Relaxed point defects in MgSn2O5 (Cmcm)

Each is one defect in a periodic cell, named by the atoms that it adds and removes. Nearby atoms may have rearranged, and its site needn't be the most stable one. Unless it was free, the lattice is the bulk crystal's, which may come from another functional.

Sb in place of one Sn atom (Mg10O50SbSn19, charge +1), loosely relaxed in HSE06:
80
Lattice="0 0 -10.2143 0 10.3188 0 9.8543 5.1594 0" pbc="T T T"
O 0 3.146 -9.569
O 3.931 3.144 -9.561
O 1.976 8.31 -9.559
O 5.926 8.302 -9.563
O 7.881 13.471 -9.558
Sn 1.971 3.767 -9.542
Sn 5.908 3.758 -9.536
Sn 0.002 8.913 -9.542
Sn 3.948 8.917 -9.537
Sn 7.885 8.928 -9.542
O 1.977 5.691 -9.043
O 5.933 5.687 -9.047
O 9.853 5.679 -9.028
O 3.923 10.846 -9.046
O 7.88 10.851 -9.043
Mg 0.001 1.942 -7.685
O 1.946 2.853 -7.65
Mg 1.977 7.1 -7.669
Mg 5.919 7.08 -7.665
O 0.001 8.021 -7.659
O 3.955 7.998 -7.657
O 7.911 8.014 -7.651
Mg 3.938 12.238 -7.663
Mg 7.881 12.259 -7.668
O 5.902 13.155 -7.656
O 1.934 5.707 -6.276
O 5.917 5.682 -6.28
O 3.945 10.841 -6.277
O 7.925 10.868 -6.273
O 9.853 5.737 -6.228
Sn 1.985 3.781 -5.8
Sn 5.91 3.751 -5.788
O 1.963 8.333 -5.754
Sn 0.001 8.913 -5.795
Sn 3.947 8.908 -5.789
Sn 7.872 8.942 -5.802
O 7.892 13.495 -5.754
O 0 3.122 -5.682
O 3.925 3.134 -5.736
O 5.933 8.291 -5.736
O 1.922 1.944 -4.467
O 7.936 7.103 -4.465
O 3.937 7.154 -4.464
O 5.919 12.312 -4.464
Sb 0.003 1.434 -4.445
Sn 5.901 6.532 -4.427
Sn 1.97 6.56 -4.418
O 0.002 7.216 -4.429
Sn 3.953 11.696 -4.425
Sn 7.889 11.723 -4.417
O 1.964 4.613 -3.945
O 5.905 4.61 -3.937
O 3.951 9.772 -3.939
O 7.887 9.774 -3.946
O -0.001 9.882 -3.934
O 0.002 2.283 -2.634
O 3.925 2.308 -2.572
Mg 5.908 3.219 -2.551
O 1.971 7.482 -2.556
O 5.931 7.466 -2.574
Mg 0.001 8.397 -2.55
Mg 3.948 8.379 -2.553
O 7.885 12.643 -2.555
Mg 1.995 3.235 -2.546
Mg 7.857 8.396 -2.546
O 1.958 4.637 -1.175
O 5.904 4.622 -1.174
O 0.001 9.793 -1.177
O 3.954 9.782 -1.176
O 7.895 9.798 -1.177
Sn 0 1.386 -0.666
O 1.952 2.012 -0.684
Sn 5.922 6.547 -0.685
Sn 1.976 6.567 -0.68
O 0.001 7.172 -0.655
O 3.954 7.166 -0.663
O 7.902 7.173 -0.687
Sn 3.932 11.708 -0.684
Sn 7.88 11.728 -0.679
O 5.901 12.323 -0.661

Sb in place of one Sn atom (Mg10O50SbSn19, atomic moments summing to 0.8 μB), loosely relaxed in HSE06:
80
Lattice="0 0 -10.2143 0 10.3188 0 9.8543 5.1594 0" pbc="T T T"
O 3.95 3.16 -9.558
O 1.97 8.316 -9.564
O 5.906 8.318 -9.558
O 7.885 13.476 -9.565
O 0.001 3.162 -9.537
Sn 1.979 3.763 -9.536
Sn 5.914 3.763 -9.538
Sn 0.001 8.915 -9.543
Sn 3.942 8.923 -9.538
Sn 7.877 8.922 -9.537
O 1.975 5.692 -9.042
O 5.906 5.69 -9.043
O 9.853 5.682 -9.025
O 3.95 10.851 -9.046
O 7.881 10.852 -9.044
Mg 0 1.952 -7.67
O 1.985 2.829 -7.669
Mg 1.984 7.091 -7.666
Mg 5.904 7.092 -7.665
O 0 7.99 -7.669
O 3.935 7.999 -7.665
O 7.871 7.991 -7.669
Mg 7.874 12.249 -7.667
Mg 3.953 12.252 -7.667
O 5.922 13.157 -7.664
O 0.001 0.537 -6.259
O 1.982 5.698 -6.279
O 5.908 5.691 -6.284
O 3.952 10.853 -6.284
O 7.878 10.86 -6.279
O 0 3.156 -5.81
O 3.948 3.158 -5.77
Sn 1.981 3.766 -5.809
Sn 5.915 3.763 -5.794
O 1.971 8.318 -5.765
O 5.907 8.315 -5.769
Sn 0.002 8.887 -5.807
Sn 3.942 8.924 -5.794
Sn 7.874 8.927 -5.808
O 7.886 13.479 -5.762
O 1.967 1.98 -4.483
O 7.888 7.144 -4.478
O 0.001 7.164 -4.459
O 5.919 12.323 -4.451
Sb 0.001 1.382 -4.442
Sn 1.973 6.553 -4.423
Sn 5.899 6.554 -4.429
O 3.937 7.165 -4.45
Sn 3.958 11.713 -4.429
Sn 7.883 11.714 -4.422
O 0.006 9.791 -3.951
O 1.961 4.615 -3.948
O 5.914 4.624 -3.94
O 3.942 9.784 -3.939
O 7.891 9.777 -3.946
O 3.932 2.323 -2.557
Mg 5.91 3.23 -2.554
O 1.965 7.482 -2.555
O 5.922 7.479 -2.556
Mg 3.945 8.389 -2.553
O 7.891 12.645 -2.556
O 0.001 2.334 -2.518
Mg 1.965 3.232 -2.549
Mg 0.002 8.383 -2.541
Mg 7.889 8.39 -2.549
O 1.976 4.63 -1.175
O 5.918 4.63 -1.175
O 0.002 9.798 -1.17
O 3.939 9.791 -1.175
O 7.88 9.79 -1.176
Sn 0 1.409 -0.656
Sn 1.973 6.557 -0.679
Sn 5.91 6.56 -0.68
O 0.001 7.166 -0.661
O 3.94 7.167 -0.661
Sn 3.945 11.722 -0.681
Sn 7.883 11.718 -0.682
O 5.916 12.325 -0.662
O 1.979 2.006 -0.637
O 7.877 7.166 -0.637

Sb in place of one Sn atom (Mg10O50SbSn19, charge -1), relaxed in HSE06:
80
Lattice="0 0 -10.2143 0 10.3188 0 9.8543 5.1594 0" pbc="T T T"
O 1.96 8.325 -9.571
O 7.894 13.484 -9.571
O 3.977 3.177 -9.546
Sn 1.988 3.749 -9.509
Sn 5.926 3.779 -9.533
O 5.878 8.336 -9.549
Sn 0 8.929 -9.549
Sn 3.93 8.94 -9.535
Sn 7.867 8.91 -9.51
O 0 3.18 -9.449
O -0.001 0.526 -9.007
O 1.962 5.689 -9.037
O 5.861 5.7 -9.032
O 7.893 10.849 -9.039
O 3.995 10.861 -9.033
O 2.041 2.805 -7.665
Mg 1.997 7.072 -7.66
Mg 5.879 7.113 -7.655
O -0.001 7.952 -7.691
O 3.906 8.011 -7.674
O 7.814 7.967 -7.665
Mg 7.861 12.232 -7.66
Mg 3.976 12.271 -7.655
O 5.95 13.17 -7.669
Mg 9.853 7.116 -7.628
O 0.003 0.472 -6.271
O 2.056 5.679 -6.28
O 5.887 5.708 -6.279
O 7.801 10.841 -6.28
O 3.97 10.869 -6.278
O 0 3.25 -5.976
O 3.985 3.187 -5.802
Sn 1.976 3.745 -5.797
Sn 5.922 3.787 -5.793
O 1.983 8.289 -5.782
O 5.867 8.347 -5.805
Sn 0.004 8.826 -5.833
Sn 3.933 8.946 -5.796
Sn 7.878 8.906 -5.795
O 7.876 13.457 -5.772
O 2.059 2.038 -4.495
O 0.002 7.066 -4.526
O 7.788 7.212 -4.488
Sb 0.005 1.267 -4.399
Sn 1.981 6.535 -4.431
Sn 5.88 6.584 -4.424
O 3.931 7.187 -4.42
Sn 3.974 11.744 -4.423
Sn 7.877 11.7 -4.431
O 5.924 12.346 -4.421
O 0.027 9.618 -3.986
O 1.961 4.62 -3.936
O 5.93 4.647 -3.936
O 3.925 9.806 -3.939
O 7.891 9.787 -3.935
O 1.953 7.466 -2.554
Mg 3.938 8.406 -2.551
O 7.905 12.632 -2.555
O 3.947 2.333 -2.525
Mg 1.92 3.242 -2.531
Mg 5.917 3.248 -2.549
O 5.904 7.49 -2.523
Mg 0.004 8.355 -2.517
Mg 7.933 8.401 -2.537
O 0.001 2.563 -2.247
O 5.94 4.646 -1.166
O 0 9.821 -1.17
O 3.917 9.807 -1.169
O 2.038 4.629 -1.145
O 7.822 9.789 -1.147
Sn 1.975 6.551 -0.673
Sn 5.896 6.578 -0.664
O 0.001 7.157 -0.659
O 3.924 7.179 -0.651
Sn 3.959 11.738 -0.664
Sn 7.881 11.71 -0.675
O 5.93 12.337 -0.653
Sn 0 1.445 -0.612
O 2.007 1.99 -0.551
O 7.849 7.151 -0.551
